Relaxed structures from a DFT study of randomly placed interstitial H atoms in Mo (Im-3m); 12.0 per 100 lattice sites

They can include metastable forms, forms that only their symmetry keeps from distorting, and reference structures, such as a clean host or a free molecule. Many lattices were held, and may come from another functional. Learned potentials proposed many of the starting structures, and made any amorphous part.

A periodic cell (24 H and 200 Mo atoms), relaxed in PBEsol with the lattice free:
224
Lattice="-3.1623 -6.2984 -12.5894 3.1547 -12.5718 6.2842 -14.1633 -1.5691 4.7016" pbc="T T T"
Mo -3.236 -6.312 -12.547
Mo -4.745 -7.889 -11.014
Mo -3.223 -6.308 -9.484
Mo -6.286 -9.449 -9.448
Mo -3.167 -9.438 -9.441
Mo -6.311 -6.3 -9.438
Mo -1.606 -14.177 -7.871
Mo -7.863 -11.011 -7.889
Mo -4.734 -10.998 -7.872
Mo -1.591 -11 -7.871
Mo -14.091 -7.943 -7.889
Mo -7.866 -7.863 -7.869
Mo -4.747 -7.877 -7.877
H -2.37 -6.286 -7.858
Mo -4.732 -4.718 -7.865
Mo -10.994 -7.889 -7.802
Mo -12.605 -12.558 -6.384
Mo -6.297 -15.724 -6.316
Mo -3.166 -15.74 -6.301
Mo -9.438 -12.59 -6.349
Mo -6.301 -12.58 -6.318
Mo -3.179 -12.579 -6.305
Mo -15.761 -9.455 -6.301
Mo -12.597 -9.451 -6.296
Mo -9.431 -9.436 -6.319
Mo -6.297 -9.426 -6.319
Mo -3.176 -9.431 -6.3
Mo -9.42 -6.29 -6.264
Mo -6.297 -6.294 -6.291
Mo -3.201 -6.301 -6.225
Mo -12.551 -6.3 -6.118
Mo -7.882 -17.285 -4.774
Mo -14.28 -14.19 -4.766
Mo -10.953 -14.211 -4.792
Mo -7.848 -14.156 -4.787
Mo -4.719 -14.153 -4.76
Mo -1.612 -14.217 -4.802
Mo -14.192 -11.01 -4.759
Mo -11.007 -11.024 -4.833
Mo -7.864 -10.963 -4.819
Mo -1.555 -4.714 -4.783
Mo -4.711 -17.291 -4.744
Mo -1.611 -17.308 -4.723
H -12.612 -13.402 -4.728
Mo -4.755 -10.993 -4.742
Mo -1.691 -10.957 -4.738
Mo -14.182 -7.881 -4.728
Mo -11.001 -7.866 -4.73
Mo -4.752 -7.868 -4.732
Mo -1.605 -7.852 -4.731
Mo -7.86 -7.841 -4.744
Mo -7.863 -4.709 -4.719
Mo -4.744 -4.711 -4.722
Mo -9.467 -18.871 -3.32
Mo -9.502 -12.678 -3.262
H -11.016 -16.453 -3.202
Mo -12.71 -15.779 -3.227
Mo -9.343 -15.712 -3.194
Mo -6.28 -15.655 -3.219
Mo -3.163 -15.736 -3.156
Mo -0.021 -15.74 -3.155
H -1.592 -13.386 -3.157
Mo -6.244 -12.613 -3.18
Mo -3.224 -12.54 -3.158
H -7.89 -11.776 -3.155
H -11.012 -10.209 -3.182
Mo -15.725 -9.504 -3.167
Mo -12.675 -9.394 -3.175
Mo -9.366 -9.37 -3.184
Mo -6.272 -9.408 -3.176
Mo -3.173 -9.425 -3.153
Mo -0.099 -9.423 -3.165
Mo -9.436 -6.277 -3.153
Mo -6.302 -6.276 -3.157
Mo -15.71 -6.22 -3.164
Mo -6.305 -3.137 -3.151
Mo -6.269 -18.885 -3.146
Mo 0.051 -12.573 -3.087
Mo -12.613 -12.457 -3.143
Mo -3.201 -6.357 -3.148
Mo -12.584 -6.293 -3.131
H -2.374 -4.721 -3.143
Mo -3.204 -3.083 -3.132
H -12.585 -14.138 -2.389
H -6.288 -17.262 -2.329
H -8.79 -18.874 -1.597
Mo -14.185 -17.323 -1.598
Mo -14.27 -14.195 -1.629
Mo -7.846 -14.166 -1.575
Mo -4.699 -14.166 -1.589
H -9.415 -11.814 -1.628
Mo -14.186 -11.002 -1.584
Mo -4.716 -10.992 -1.592
Mo -1.589 -10.996 -1.571
Mo -14.174 -7.871 -1.587
Mo -11.02 -7.883 -1.649
Mo -1.581 -7.861 -1.588
Mo -7.857 -7.818 -1.605
Mo -4.72 -7.845 -1.591
Mo -14.122 -4.765 -1.592
Mo -11.007 -4.714 -1.595
Mo -7.859 -4.696 -1.595
Mo -4.735 -4.703 -1.575
Mo -1.582 -1.579 -1.554
Mo -11.019 -17.254 -1.549
Mo -4.632 -17.293 -1.538
Mo -7.929 -17.233 -1.533
Mo -10.961 -14.181 -1.533
Mo -1.58 -14.194 -1.501
Mo -11.058 -10.986 -1.511
Mo -7.81 -10.905 -1.529
Mo -1.538 -4.715 -1.506
H -11.013 -18.895 -0.748
Mo -6.274 -12.673 -0.064
Mo -12.688 -18.865 0.035
Mo -12.597 -15.751 -0.019
Mo -9.431 -15.729 0.017
Mo -6.276 -15.718 -0.004
Mo -3.142 -15.723 0.012
Mo -0.013 -15.737 0.013
H -14.179 -13.306 -0.029
Mo -12.504 -12.552 -0.014
Mo -9.414 -12.64 0.041
Mo -3.149 -12.589 -0.022
Mo -0.008 -12.591 0.015
Mo -0.005 -9.456 -0.012
Mo -12.641 -9.418 -0.025
Mo -9.423 -9.396 -0.01
Mo -3.16 -9.429 -0.038
Mo -6.255 -9.327 -0.048
H -11 -7.028 -0.027
Mo -12.668 -6.254 -0.01
Mo -6.271 -6.256 -0.026
Mo -3.161 -6.271 -0.025
Mo -0.002 -6.261 -0.003
Mo -9.354 -6.23 -0.028
Mo -9.462 -3.154 -0.036
Mo -6.29 -3.15 -0.03
Mo -3.144 -3.146 -0.006
Mo -0.004 -3.137 0.019
H -6.261 -11.007 0.728
Mo -1.576 -11.081 1.523
Mo -10.949 -11.006 1.524
Mo -7.914 -11.032 1.511
Mo -7.766 -7.836 1.515
Mo -4.689 -7.833 1.548
Mo -1.637 -7.786 1.48
Mo -7.845 -4.721 1.541
Mo -7.961 -1.596 1.463
Mo -11.01 -17.268 1.576
Mo -7.841 -17.281 1.582
Mo -10.998 -14.155 1.574
Mo -7.855 -14.156 1.576
Mo -4.709 -14.15 1.56
Mo 1.529 -14.151 1.643
Mo -1.59 -14.147 1.574
Mo -4.644 -11.001 1.587
Mo 1.567 -11.023 1.574
Mo -14.192 -7.876 1.559
Mo -11.123 -7.897 1.588
Mo -14.178 -4.715 1.566
Mo -11.032 -4.733 1.552
Mo -4.698 -4.723 1.555
Mo -1.572 -4.706 1.572
Mo -4.631 -1.619 1.56
H -12.603 -11.004 2.322
H -1.551 -9.422 2.328
H -9.427 -7.841 2.287
H -0.027 -7.864 2.381
Mo -12.627 -15.733 3.059
Mo -9.425 -15.722 3.126
Mo -6.286 -15.715 3.124
Mo -9.443 -12.596 3.138
Mo -6.274 -12.595 3.124
Mo -3.138 -12.577 3.132
H -7.85 -10.17 3.125
Mo -6.201 -9.376 3.137
Mo -12.6 -6.282 3.136
Mo -6.277 -6.271 3.122
Mo -3.146 -6.275 3.139
Mo -12.609 -3.219 3.092
Mo -9.519 -3.19 3.116
Mo -6.203 -3.187 3.133
H -7.862 -2.378 3.129
Mo -12.588 -12.64 3.167
Mo -0.01 -12.578 3.161
Mo 0.061 -9.511 3.215
Mo -12.613 -9.376 3.174
Mo -9.527 -9.447 3.186
Mo -3.185 -9.424 3.176
Mo -9.437 -6.217 3.16
Mo -0.014 -6.21 3.188
H -12.585 -1.576 3.937
H -11.826 -15.713 4.708
Mo -7.857 -14.164 4.699
Mo -4.719 -14.151 4.686
Mo -10.964 -14.096 4.712
Mo -1.577 -14.139 4.715
Mo -7.854 -11.051 4.749
Mo -11.006 -11.016 4.711
Mo -4.722 -11.003 4.703
Mo -1.574 -11.014 4.723
Mo 1.579 -11.024 4.733
Mo -11.031 -7.835 4.723
Mo -7.846 -7.845 4.708
Mo -4.704 -7.839 4.701
Mo -1.581 -7.842 4.725
Mo -11.031 -4.715 4.71
Mo -7.849 -4.713 4.697
Mo -6.292 -12.584 6.224
Mo -3.14 -12.531 6.201
Mo -12.552 -9.442 6.23
Mo -6.27 -9.436 6.247
Mo -9.435 -15.719 6.278
Mo -9.446 -12.591 6.271
Mo 0.001 -12.576 6.289
Mo -9.452 -9.443 6.25
Mo -12.595 -6.276 6.269
Mo -11.032 -14.155 7.84
Mo -7.883 -14.168 7.805
H -3.14 -13.424 7.82
Mo -11.033 -11.025 7.821
Mo -7.869 -11.045 7.754
Mo -9.46 -12.518 9.368

A periodic cell (24 H and 200 Mo atoms), relaxed in PBEsol with the lattice free:
224
Lattice="0.0005 -6.2845 -12.5825 -12.5746 -6.2901 3.1489 -6.2971 12.5962 -6.3046" pbc="T T T"
Mo -7.851 4.759 -17.305
Mo -12.571 3.194 -15.81
Mo -15.732 0.043 -15.656
Mo -12.61 0.003 -15.715
Mo -9.338 0.007 -15.712
H -5.482 1.584 -15.734
Mo -9.437 3.16 -15.711
Mo -6.311 3.228 -15.731
Mo -6.27 6.325 -15.722
Mo -18.868 0.069 -15.636
Mo -7.883 4.718 -14.272
Mo -17.298 -1.556 -14.168
Mo -14.16 -1.569 -14.159
Mo -11.055 -1.648 -14.165
Mo -7.853 -1.589 -14.16
Mo -4.725 -1.57 -14.171
Mo -11.059 1.654 -14.151
Mo -11.01 4.753 -14.164
H -10.28 0.007 -14.128
Mo -14.203 1.529 -14.146
Mo -17.306 1.591 -14.136
Mo -7.856 1.588 -14.147
Mo -4.685 1.56 -14.086
H -13.345 3.152 -14.148
H -7.852 6.324 -13.35
Mo -15.751 -3.12 -12.664
Mo -12.611 -6.218 -12.596
Mo -12.586 -3.134 -12.595
Mo -9.442 -3.134 -12.607
Mo -6.289 -3.141 -12.61
Mo -3.217 -3.129 -12.635
Mo -15.729 0.012 -12.565
Mo -12.585 0.022 -12.567
Mo -6.275 0.004 -12.594
Mo -3.147 0.003 -12.58
Mo -15.741 3.146 -12.563
Mo -9.495 3.133 -12.571
Mo -6.219 3.125 -12.581
H -7.857 3.978 -12.586
Mo -9.517 6.323 -12.569
Mo -6.196 6.313 -12.556
Mo -3.149 -6.207 -12.548
Mo -9.394 0.017 -12.52
Mo -12.554 3.17 -12.498
H -1.577 -3.131 -11.803
Mo -7.853 -4.706 -11.051
Mo -7.81 -1.56 -11.089
Mo -14.17 -7.861 -11.009
Mo -7.874 -7.833 -11.008
Mo -4.721 -7.823 -11
Mo -14.123 -4.769 -11.008
Mo -1.581 -4.756 -10.958
Mo -11.015 -4.714 -11.041
Mo -4.722 -4.693 -11.028
H -14.956 -3.126 -11.018
Mo -11.026 -1.558 -11.041
Mo -4.715 -1.56 -11.019
Mo -17.297 -1.548 -11.009
Mo -14.122 -1.489 -11.017
Mo -17.299 1.587 -11.012
Mo -14.163 1.588 -11.009
Mo -11.021 1.584 -11.001
Mo -7.852 1.572 -11.003
Mo -4.706 1.559 -10.999
Mo -14.152 4.711 -10.997
Mo -11.011 4.722 -10.982
Mo -4.698 4.726 -10.999
Mo -7.854 7.905 -11.047
Mo -10.975 -7.843 -10.95
Mo -7.863 4.752 -10.927
Mo -9.447 -3.176 -9.568
Mo -12.514 -9.438 -9.487
Mo -12.594 -6.289 -9.456
Mo -9.443 -6.272 -9.467
Mo -6.247 -6.276 -9.53
Mo -12.597 -3.119 -9.45
Mo -6.274 -3.137 -9.474
Mo -6.275 3.055 -9.48
Mo -9.427 6.339 -9.534
Mo -6.266 6.389 -9.479
Mo -6.288 9.435 -9.479
Mo -9.433 -9.445 -9.437
Mo -3.161 -6.28 -9.438
Mo -15.738 -3.128 -9.358
Mo -3.171 -3.124 -9.443
H -8.63 -1.541 -9.438
Mo -15.711 0.016 -9.431
Mo -12.588 0.029 -9.438
Mo -6.28 0.004 -9.448
Mo -3.172 0.008 -9.442
Mo -9.477 0.087 -9.438
Mo -12.59 3.143 -9.428
Mo -9.437 3.148 -9.44
Mo -15.717 3.152 -9.442
Mo -12.567 6.274 -9.45
H -6.254 4.72 -8.726
Mo -7.851 -4.627 -7.963
Mo -11.082 7.818 -7.956
Mo -11.028 -7.938 -7.894
Mo -7.956 -7.852 -7.861
H -7.019 -6.258 -7.858
Mo -14.154 -4.699 -7.874
Mo -11.076 -4.686 -7.92
Mo -4.719 -4.684 -7.878
Mo -1.584 -4.644 -7.894
H -10.159 -3.087 -7.888
Mo -14.15 -1.555 -7.866
Mo -4.724 -1.558 -7.875
Mo -1.603 -1.575 -7.869
Mo -11.063 -1.474 -7.871
Mo -17.274 1.586 -7.877
Mo -14.153 1.58 -7.872
Mo -11.018 1.593 -7.861
Mo -7.865 1.576 -7.859
Mo -4.724 1.572 -7.867
Mo -14.157 4.711 -7.864
H -9.461 5.523 -7.891
Mo -7.785 7.85 -7.895
H -9.444 8.703 -7.867
Mo -14.156 -7.79 -7.826
Mo -7.807 -1.534 -7.8
Mo -17.296 4.65 -7.848
Mo -11.087 4.676 -7.849
Mo -7.844 4.671 -7.827
Mo -4.656 4.725 -7.833
H -11.01 -6.297 -7.085
Mo -15.714 6.338 -6.377
Mo -12.565 -9.422 -6.282
Mo -12.649 -6.284 -6.259
H -8.639 -4.698 -6.306
Mo -15.719 -3.135 -6.29
Mo -12.596 -3.12 -6.282
Mo -6.267 -3.125 -6.294
Mo -3.153 -3.134 -6.311
Mo -0.002 -3.142 -6.301
Mo -15.711 0.013 -6.293
Mo -12.588 0.02 -6.291
Mo -9.437 0.035 -6.294
Mo -6.289 0.016 -6.291
Mo -3.172 -0.005 -6.299
Mo -15.711 3.131 -6.306
Mo -12.589 3.125 -6.292
Mo -9.438 3.139 -6.281
Mo -6.285 3.128 -6.28
Mo -3.207 3.184 -6.285
Mo -12.595 6.277 -6.29
Mo -9.367 6.323 -6.252
Mo -6.261 6.297 -6.282
H -11.029 8.659 -6.323
Mo -6.281 9.437 -6.281
Mo -9.406 -6.363 -6.22
Mo -6.236 -6.3 -6.195
Mo -9.439 -3.044 -6.209
Mo -9.354 9.431 -6.146
Mo -14.18 -4.735 -4.795
Mo -1.58 -1.571 -4.75
Mo -4.681 7.856 -4.803
Mo -11.027 -7.892 -4.704
Mo -11.036 -4.685 -4.716
Mo -7.803 -4.702 -4.654
Mo -4.714 -4.696 -4.733
Mo -14.145 -1.556 -4.732
Mo -4.724 -1.554 -4.747
Mo -11.014 -1.522 -4.739
Mo -7.843 -1.538 -4.718
Mo -1.609 1.545 -4.663
Mo -17.275 1.56 -4.736
Mo -14.148 1.565 -4.722
Mo -11.012 1.567 -4.721
Mo -7.865 1.578 -4.724
Mo -4.729 1.578 -4.72
Mo -17.296 4.62 -4.728
Mo -11.062 4.616 -4.713
Mo -14.099 4.675 -4.717
Mo -7.849 4.691 -4.726
Mo -4.724 4.722 -4.716
H -15.713 5.557 -4.737
H -10.303 6.271 -4.689
Mo -14.163 7.873 -4.722
Mo -7.826 7.876 -4.713
Mo -11.078 7.921 -4.631
Mo -3.147 -3.116 -3.253
Mo -12.65 -6.3 -3.197
Mo -9.347 -6.3 -3.189
H -14.135 -3.922 -3.154
Mo -12.513 -3.086 -3.161
Mo -9.415 -3.09 -3.222
Mo -6.29 -3.126 -3.163
Mo -15.699 0.009 -3.151
Mo -12.579 0.015 -3.156
Mo -9.425 0.028 -3.166
Mo -6.296 0.015 -3.164
Mo -3.161 0.015 -3.164
Mo -15.707 3.136 -3.152
Mo -9.426 3.147 -3.153
Mo -6.291 3.138 -3.156
Mo -3.163 3.152 -3.152
Mo -3.144 6.28 -3.157
Mo -12.588 3.121 -3.143
Mo -6.3 6.22 -3.146
H -10.999 -6.311 -2.396
Mo -10.971 -1.536 -1.654
Mo -7.785 -4.75 -1.58
Mo -11.074 -4.667 -1.561
H -9.408 -3.896 -1.57
Mo -14.163 -1.557 -1.572
Mo -4.799 -1.556 -1.638
Mo -1.554 -1.617 -1.635
Mo -7.864 -1.548 -1.585
Mo -14.147 1.576 -1.58
Mo -11.007 1.567 -1.584
Mo -7.868 1.573 -1.587
Mo -4.739 1.566 -1.592
Mo -1.604 1.553 -1.579
H -3.174 -1.581 -0.772
Mo -12.587 -6.264 -0.086
Mo -12.631 -3.193 0.001
Mo -6.368 -3.086 0.002
H -11.777 -1.574 -0.014
Mo -9.425 0.032 -0.014
Mo -6.295 0.018 -0.019
Mo -9.422 -3.098 0.081
H -12.548 -6.992 1.586
Mo -11.006 -4.718 1.575

A periodic cell (24 H and 200 Mo atoms), relaxed in PBEsol with the lattice free:
224
Lattice="-0.0002 12.5756 6.3005 0.0012 6.2892 -12.6035 -15.7264 -0.0004 0.0013" pbc="T T T"
H -1.585 6.245 -11.846
Mo -7.848 7.848 -11.062
Mo -14.171 7.947 -11.119
Mo -11.052 7.861 -11.069
Mo -4.64 7.913 -11.058
Mo -1.562 7.911 -11.105
H -11.925 6.233 -11.019
H -6.236 6.971 -11.036
H -9.445 8.721 -11.049
H -14.158 6.329 -10.23
H -4.698 5.388 -9.451
Mo -6.28 9.413 -9.535
Mo 0.001 9.463 -9.456
Mo -9.424 6.302 -9.443
Mo -6.339 6.254 -9.362
Mo -3.112 6.319 -9.446
Mo -0.073 6.282 -9.396
H -1.608 8.606 -9.418
Mo -12.519 9.413 -9.448
Mo -9.46 9.505 -9.415
Mo -3.216 9.494 -9.446
H -14.111 10.34 -9.448
Mo -12.569 6.343 -9.279
H -11.009 12.594 -8.703
Mo -7.896 4.681 -7.93
Mo -1.594 4.686 -7.856
Mo -7.834 7.773 -7.883
Mo -14.166 7.851 -7.907
Mo -10.997 7.856 -7.859
Mo -4.7 7.88 -7.858
H -6.276 10.177 -7.863
Mo -1.579 11.032 -7.858
Mo -7.861 11.144 -7.879
Mo -4.66 11.063 -7.866
Mo -14.168 14.144 -7.881
Mo -10.979 14.221 -7.851
Mo -7.849 14.18 -7.885
Mo -4.715 14.157 -7.88
Mo -14.184 4.684 -7.835
Mo -10.961 4.693 -7.783
Mo -1.601 7.831 -7.764
H -8.555 9.453 -7.816
Mo -11.019 10.982 -7.812
Mo -14.138 11.073 -7.767
Mo -1.576 14.108 -7.8
Mo -4.714 4.725 -7.722
Mo -0.093 9.438 -6.368
Mo -9.38 12.592 -6.367
Mo -12.556 15.696 -6.361
H -7.067 4.703 -6.293
Mo -15.667 6.258 -6.311
Mo -12.571 6.272 -6.267
Mo -9.437 6.345 -6.34
Mo -3.209 6.285 -6.297
Mo -6.264 6.361 -6.258
H -14.165 8.651 -6.252
Mo -12.511 9.447 -6.288
Mo -3.178 9.445 -6.285
Mo -12.586 12.599 -6.295
Mo -6.27 12.602 -6.28
Mo -3.154 12.589 -6.287
Mo -0.012 12.581 -6.298
Mo -9.396 15.714 -6.324
Mo -6.29 15.705 -6.324
Mo -3.145 15.71 -6.322
Mo -0.015 15.709 -6.324
Mo -9.449 9.443 -6.201
Mo -6.289 9.407 -6.196
H -1.562 6.285 -5.459
Mo -4.707 17.249 -4.859
Mo -14.231 17.286 -4.789
Mo -10.917 17.252 -4.831
Mo -7.871 17.278 -4.754
Mo -1.582 4.635 -4.676
Mo -14.165 4.709 -4.716
Mo -11.086 4.673 -4.71
Mo -4.707 4.701 -4.675
H -9.452 5.512 -4.708
Mo -11.027 7.854 -4.695
Mo -7.862 7.862 -4.698
Mo -4.711 7.863 -4.685
H 0.002 10.224 -4.715
Mo -14.081 11.046 -4.684
Mo -11.034 10.951 -4.683
Mo -7.857 11.003 -4.712
Mo -4.728 11.01 -4.708
Mo -1.654 11.044 -4.702
H -10.192 12.579 -4.724
Mo -14.207 14.07 -4.718
Mo -4.723 14.13 -4.738
Mo -1.575 14.128 -4.716
Mo -11.025 14.204 -4.709
Mo -7.86 14.155 -4.731
H -13.338 15.69 -4.702
Mo -1.571 17.199 -4.699
Mo -7.83 4.667 -4.635
Mo -14.153 7.811 -4.619
Mo -1.593 7.924 -4.649
Mo -6.364 15.692 -3.201
Mo -3.073 15.703 -3.18
H -11.732 17.279 -3.177
Mo -12.59 3.138 -3.149
Mo -9.44 3.133 -3.14
Mo -6.279 3.13 -3.149
Mo -3.155 3.135 -3.14
Mo -0.008 3.145 -3.145
Mo -12.584 6.282 -3.134
Mo -9.446 6.336 -3.065
Mo -6.287 6.293 -3.132
Mo -3.159 6.286 -3.13
Mo 0.001 6.272 -3.129
Mo -12.579 9.423 -3.124
Mo -9.43 9.435 -3.124
Mo -6.293 9.434 -3.137
Mo -3.165 9.44 -3.125
Mo -0.006 9.401 -3.065
Mo -12.579 12.577 -3.13
Mo -9.391 12.574 -3.066
Mo -6.287 12.568 -3.145
Mo -3.153 12.584 -3.139
Mo -0.012 12.573 -3.124
Mo -9.428 15.702 -3.147
Mo -0.008 15.706 -3.126
Mo -12.594 15.661 -3.028
H -4.722 15.711 -2.368
Mo -14.161 1.602 -1.622
Mo -10.997 1.591 -1.595
Mo -7.859 1.585 -1.593
Mo -4.72 1.58 -1.598
Mo -1.577 1.588 -1.608
Mo -14.152 4.723 -1.595
Mo -11.012 4.731 -1.587
Mo -7.854 4.728 -1.573
Mo -4.723 4.72 -1.568
Mo -1.58 4.718 -1.578
Mo -1.584 7.85 -1.565
Mo -14.154 7.852 -1.552
Mo -11.015 7.868 -1.557
Mo -7.866 7.863 -1.568
Mo -4.717 7.855 -1.569
Mo -14.152 10.988 -1.561
Mo -10.998 10.993 -1.568
Mo -7.863 11 -1.576
Mo -4.718 10.993 -1.574
Mo -1.58 10.998 -1.569
Mo -14.169 14.121 -1.563
Mo -10.988 14.136 -1.559
Mo -7.857 14.133 -1.565
Mo -1.571 14.127 -1.564
Mo -4.71 14.061 -1.537
Mo -9.431 3.217 -0.101
Mo -6.326 9.43 -0.078
Mo -12.534 12.568 -0.071
Mo -12.574 3.157 -0.03
Mo -6.29 3.16 -0.038
Mo -3.147 3.162 -0.019
Mo -0.005 3.165 -0.032
Mo -12.572 6.303 -0.024
Mo -9.431 6.312 -0.007
Mo -6.288 6.29 -0.011
Mo -3.148 6.277 -0.02
Mo -0.006 6.29 -0.027
Mo -12.581 9.43 -0.012
Mo -9.436 9.436 -0.003
Mo -3.138 9.43 -0.012
Mo -0.008 9.424 -0.005
Mo -9.421 12.567 0.007
Mo -6.29 12.554 -0.005
Mo -3.13 12.567 0.002
Mo -0.012 12.568 -0.009
Mo -6.267 15.616 0.025
Mo -12.59 15.706 0.016
Mo -9.442 15.681 0.009
Mo -3.124 15.693 0.028
Mo -0.005 15.715 -0.001
Mo -11.023 4.732 1.546
Mo -14.162 4.761 1.46
Mo -1.571 7.816 1.489
Mo -7.843 4.734 1.552
Mo -4.719 4.729 1.561
Mo -1.577 4.738 1.559
Mo -4.677 7.789 1.564
Mo -14.165 7.853 1.553
Mo -10.997 7.866 1.552
Mo -7.857 7.859 1.558
H -5.502 9.43 1.559
Mo -14.19 10.939 1.556
Mo -10.986 10.997 1.569
Mo -7.868 11.014 1.564
Mo -1.574 11.006 1.556
Mo -4.687 11.076 1.56
H -13.373 12.58 1.559
Mo -10.995 14.148 1.573
Mo -7.863 14.132 1.576
Mo -4.708 14.136 1.586
Mo -1.579 14.13 1.57
Mo -14.2 14.212 1.565
Mo -12.645 6.297 3.092
Mo -9.366 6.316 3.078
Mo -6.276 6.311 3.131
Mo -3.141 6.293 3.146
Mo -0.008 6.291 3.139
H -1.593 8.605 3.143
Mo -15.682 9.445 3.135
Mo -12.583 9.386 3.065
Mo -9.428 9.435 3.125
Mo -9.415 12.593 3.121
Mo -6.288 12.577 3.125
Mo -3.134 12.589 3.138
Mo -0.023 12.586 3.133
Mo -6.328 9.431 3.203
Mo -3.199 9.475 3.153
Mo -12.534 12.58 3.181
H -12.561 10.325 4.649
Mo -14.249 11.037 4.681
Mo -7.854 11.012 4.703
Mo -4.727 11 4.686
Mo -1.596 11 4.709
Mo -10.881 11.052 4.701
Mo -6.293 12.534 6.186
Mo -15.687 12.598 6.223
Mo -12.613 12.593 6.171
Mo -3.215 12.572 6.231
Mo -9.405 12.595 6.252
